Relaxed surfaces of WZnNi6 (Cmmm)

Miller indices refer to the conventional cell with roughly a = 5.1 Å, b = 7.1 Å, c = 5.0 Å. A slab's termination, or an adsorbate's site, needn't be the most stable one. Unless it was free, the lattice is the bulk crystal's, which may come from another functional.

A (110) slab (18 Ni, 3 W and 3 Zn atoms, net moment 2.5 μB), relaxed in r2SCAN with the first 8 atoms held:
24
Lattice="4.3637 0 0 0 5.025 0 0 0 25.0586" pbc="T T F"
Ni 0.057 0 11.497
Ni 2.239 1.26 11.497
Zn 0.057 2.513 11.497
Ni 2.239 3.765 11.497
W 1.531 0 13.561
Ni 3.713 1.26 13.561
Ni 1.531 2.513 13.561
Ni 3.713 3.765 13.561
Zn 1.499 2.513 7.34
Ni 1.483 0 7.415
Ni 3.66 1.236 7.42
Ni 3.66 3.789 7.42
W 2.937 0 9.41
Ni 2.966 2.513 9.42
Ni 0.771 1.266 9.455
Ni 0.771 3.759 9.455
Ni 0.809 1.259 15.627
Zn 3.008 2.513 15.598
Ni 0.809 3.766 15.627
Ni 3.003 0 15.656
W 0.195 0 17.615
Ni 2.345 1.29 17.649
Ni 2.345 3.736 17.649
Ni 0.147 2.513 17.716

A (001) slab (36 Ni, 6 W and 6 Zn atoms, net moment 2.8 μB), relaxed in r2SCAN:
48
Lattice="5.0718 0 0 0 7.1024 0 0 0 29.815" pbc="T T F"
Ni 0 0 7.496
Zn 2.536 0 7.502
Ni 1.244 1.812 8.648
Ni 3.828 1.812 8.648
Ni 1.244 5.29 8.648
Ni 3.828 5.29 8.648
Ni 0 3.551 9.753
W 0 0 9.86
Ni 2.536 0 9.918
W 2.536 3.551 9.898
Ni 1.267 1.772 11.158
Ni 3.804 1.772 11.158
Ni 1.267 5.331 11.158
Ni 3.804 5.331 11.158
Ni 0 0 12.406
Zn 2.536 0 12.419
Zn 0 3.551 12.359
Ni 2.536 3.551 12.381
Ni 1.266 1.786 13.648
Ni 3.805 1.786 13.648
Ni 1.266 5.317 13.648
Ni 3.805 5.317 13.648
W 0 0 14.899
Ni 2.536 0 14.92
Ni 0 3.551 14.895
W 2.536 3.551 14.916
Ni 1.269 1.765 16.167
Ni 3.802 1.765 16.167
Ni 1.269 5.337 16.167
Ni 3.802 5.337 16.167
Ni 0 0 17.434
Zn 0 3.551 17.396
Ni 2.536 3.551 17.409
Zn 2.536 0 17.456
Ni 1.269 1.779 18.657
Ni 3.803 1.779 18.657
Ni 1.269 5.323 18.657
Ni 3.803 5.323 18.657
W 0 0 19.917
Ni 0 3.551 19.897
W 2.536 3.551 19.955
Ni 2.536 0 20.062
Ni 1.292 1.739 21.167
Ni 3.78 1.739 21.167
Ni 1.292 5.363 21.167
Ni 3.78 5.363 21.167
Zn 0 3.551 22.314
Ni 2.536 3.551 22.319

A (021) slab (48 Ni, 8 W and 8 Zn atoms, net moment 2.6 μB), relaxed in r2SCAN:
64
Lattice="5.0718 0 0 0 12.3064 0 0 0 26.3403" pbc="T T F"
Ni 0 10.216 7.517
Zn 2.536 10.159 7.491
Ni 1.265 1.949 8.229
Ni 3.807 1.949 8.229
Ni 1.227 8.144 8.183
Ni 3.844 8.144 8.183
Ni 0 6.134 8.837
W 0 12.259 8.824
Ni 2.536 12.269 8.797
W 2.536 6.156 8.925
Ni 1.237 4.113 9.446
Ni 3.834 4.113 9.446
Ni 1.265 10.247 9.598
Ni 3.807 10.247 9.598
Ni 0 2.105 10.261
Zn 2.536 2.072 10.311
Zn 0 8.19 10.314
Ni 2.536 8.211 10.251
Ni 1.257 0.017 10.982
Ni 3.815 0.017 10.982
Ni 1.268 6.159 11.003
Ni 3.804 6.159 11.003
W 0 4.088 11.706
Ni 2.536 4.121 11.673
Ni 0 10.257 11.727
W 2.536 10.266 11.752
Ni 1.275 8.201 12.439
Ni 3.797 8.201 12.439
Ni 1.267 2.051 12.461
Ni 3.804 2.051 12.461
Zn 0 0.007 13.163
Ni 2.536 0.008 13.161
Ni 0 6.15 13.179
Zn 2.536 6.151 13.177
Ni 1.269 4.107 13.879
Ni 3.803 4.107 13.879
Ni 1.261 10.264 13.902
Ni 3.811 10.264 13.902
W 2.536 2.07 14.635
W 0 8.199 14.589
Ni 2.536 8.207 14.613
Ni 0 2.037 14.667
Ni 1.268 -0.001 15.338
Ni 3.804 -0.001 15.338
Ni 1.279 6.141 15.359
Ni 3.793 6.141 15.359
Zn 0 4.085 16.029
Zn 2.536 10.275 16.026
Ni 2.536 4.053 16.079
Ni 0 10.253 16.09
Ni 1.271 8.218 16.743
Ni 3.801 8.218 16.743
Ni 1.299 2.045 16.894
Ni 3.773 2.045 16.894
W 0 0.002 17.415
Ni 2.536 0.024 17.504
Ni 0 6.196 17.544
W 2.536 6.205 17.517
Ni 1.271 4.209 18.111
Ni 3.801 4.209 18.111
Ni 1.308 10.32 18.157
Ni 3.763 10.32 18.157
Ni 2.536 8.248 18.823
Zn 0 8.305 18.849
